Relaxed structures: P-3m1 TiTe2(0001) on Fm-3m HfN(100)

5 cells of TiTe2(0001) on 6 of HfN(100), with [1-100] along [011]; the film is strained by +1.3% and −2.5% in the plane and +1.0% along its normal. The learned potential PET-MAD placed the film on the substrate, for up to three pairs of terminations. DFT then relaxed up to 6 Å on each side of the interface, with the rest of the substrate held and the rest of the film rigid, and the same atoms of each slab alone.

The interface (36 Hf, 36 N, 20 Te and 10 Ti atoms), relaxed in r2SCAN+rVV10:
102
Lattice="-6.3839 0 0 -3.192 -9.5759 0 0 0 38.4" pbc="T T F"
N -6.377 -6.384 7.018
N -3.185 -6.384 7.018
N -6.377 -3.192 7.018
N -3.185 -3.192 7.018
N -6.377 0 7.018
N -3.185 0 7.018
Hf -7.975 -7.98 7.22
Hf -4.783 -7.98 7.22
Hf -7.975 -4.788 7.22
Hf -4.783 -4.788 7.22
Hf -4.783 -1.596 7.22
Hf -1.591 -1.596 7.22
N -7.976 -7.981 9.358
N -4.784 -7.981 9.358
Hf -6.382 -6.385 9.379
Hf -3.19 -6.385 9.379
N -7.976 -4.789 9.358
N -4.784 -4.789 9.358
Hf -6.382 -3.193 9.379
Hf -3.19 -3.193 9.379
N -4.784 -1.597 9.358
N -1.592 -1.597 9.358
Hf -6.382 -0.001 9.379
Hf -3.19 -0.001 9.379
Hf -7.98 -7.98 11.631
Hf -4.788 -7.98 11.631
N -6.384 -6.384 11.631
N -3.192 -6.384 11.631
Hf -4.788 -4.788 11.631
Hf -1.596 -4.788 11.631
N -6.384 -3.192 11.631
N -3.192 -3.192 11.631
Hf -4.788 -1.596 11.631
Hf -1.596 -1.596 11.631
N -3.192 0 11.631
N 0 0 11.631
N -7.98 -7.98 13.831
N -4.788 -7.979 13.831
N -4.786 -4.788 13.829
N -1.598 -4.787 13.829
N -4.787 -1.596 13.829
N -1.598 -1.595 13.829
Hf -6.385 -9.574 13.917
Hf -6.386 -6.38 13.924
Hf -3.191 -6.385 13.917
Hf -6.385 -3.192 13.926
Hf -3.191 -3.191 13.912
Hf -6.384 -0.002 13.923
Hf -7.981 -7.978 16.1
Hf -4.789 -7.979 16.101
Hf -4.784 -4.787 16.097
Hf -1.602 -4.789 16.095
Hf -4.784 -1.592 16.097
Hf -1.602 -1.594 16.096
N -6.384 -9.574 16.215
N -3.192 -9.574 16.242
N -6.383 -6.383 16.245
N -3.193 -6.383 16.213
N -3.192 -3.191 16.201
N -6.383 -3.191 16.262
N -7.979 -7.977 18.347
N -4.785 -7.979 18.346
N -4.767 -4.786 18.335
N -1.613 -4.785 18.338
N -4.768 -1.595 18.337
N -1.612 -1.595 18.339
Hf -6.383 -9.555 18.398
Hf -6.382 -6.358 18.407
Hf -3.191 -6.399 18.397
Hf -6.385 -3.192 18.405
Hf -3.193 -3.189 18.389
Hf -6.383 -0.022 18.406
Te -6.389 -8.943 21.329
Te -3.2 -6.955 21.331
Te -6.362 -5.109 21.287
Te -3.215 -3.161 21.331
Te -6.364 -1.207 21.293
Ti -4.241 -8.901 23.048
Ti -7.434 -6.989 23.045
Ti -7.419 -3.158 23.005
Ti -4.246 -5.071 23.069
Ti -4.246 -1.246 23.069
Te -8.477 -8.896 24.726
Te -5.287 -6.993 24.728
Te -2.08 -5.06 24.71
Te -5.297 -3.157 24.726
Te -2.081 -1.255 24.712
Te -6.302 -8.921 27.968
Te -3.11 -7.006 27.968
Te -6.303 -5.09 27.968
Te -3.111 -3.175 27.968
Te -6.302 -1.26 27.968
Ti -4.157 -8.934 29.682
Ti -7.349 -7.019 29.682
Ti -4.157 -5.104 29.682
Ti -7.349 -3.189 29.682
Ti -4.157 -1.274 29.682
Te -8.393 -8.925 31.405
Te -5.201 -7.01 31.405
Te -2.009 -5.094 31.405
Te -5.201 -3.179 31.405
Te -2.009 -1.264 31.405

The strained slab of P-3m1 TiTe2(0001) alone (20 Te and 10 Ti atoms), relaxed in r2SCAN+rVV10:
30
Lattice="-6.3839 0 0 -3.192 -9.5759 0 0 0 24" pbc="T T F"
Te -6.389 -8.915 6.94
Te -3.197 -7 6.941
Te -6.389 -5.085 6.94
Te -3.197 -3.17 6.941
Te -6.389 -1.255 6.941
Ti -4.235 -8.912 8.665
Ti -7.427 -6.997 8.665
Ti -4.235 -5.08 8.665
Ti -7.427 -3.167 8.665
Ti -4.235 -1.25 8.665
Te -8.469 -8.912 10.368
Te -5.277 -6.997 10.368
Te -2.085 -5.082 10.368
Te -5.277 -3.166 10.368
Te -2.085 -1.251 10.368
Te -6.294 -8.91 13.591
Te -3.102 -6.995 13.591
Te -6.294 -5.08 13.591
Te -3.102 -3.164 13.591
Te -6.294 -1.249 13.591
Ti -4.149 -8.924 15.305
Ti -7.34 -7.008 15.305
Ti -4.149 -5.093 15.305
Ti -7.34 -3.178 15.305
Ti -4.149 -1.263 15.305
Te -8.385 -8.914 17.028
Te -5.193 -6.999 17.028
Te -2.001 -5.083 17.028
Te -5.193 -3.168 17.028
Te -2.001 -1.253 17.028
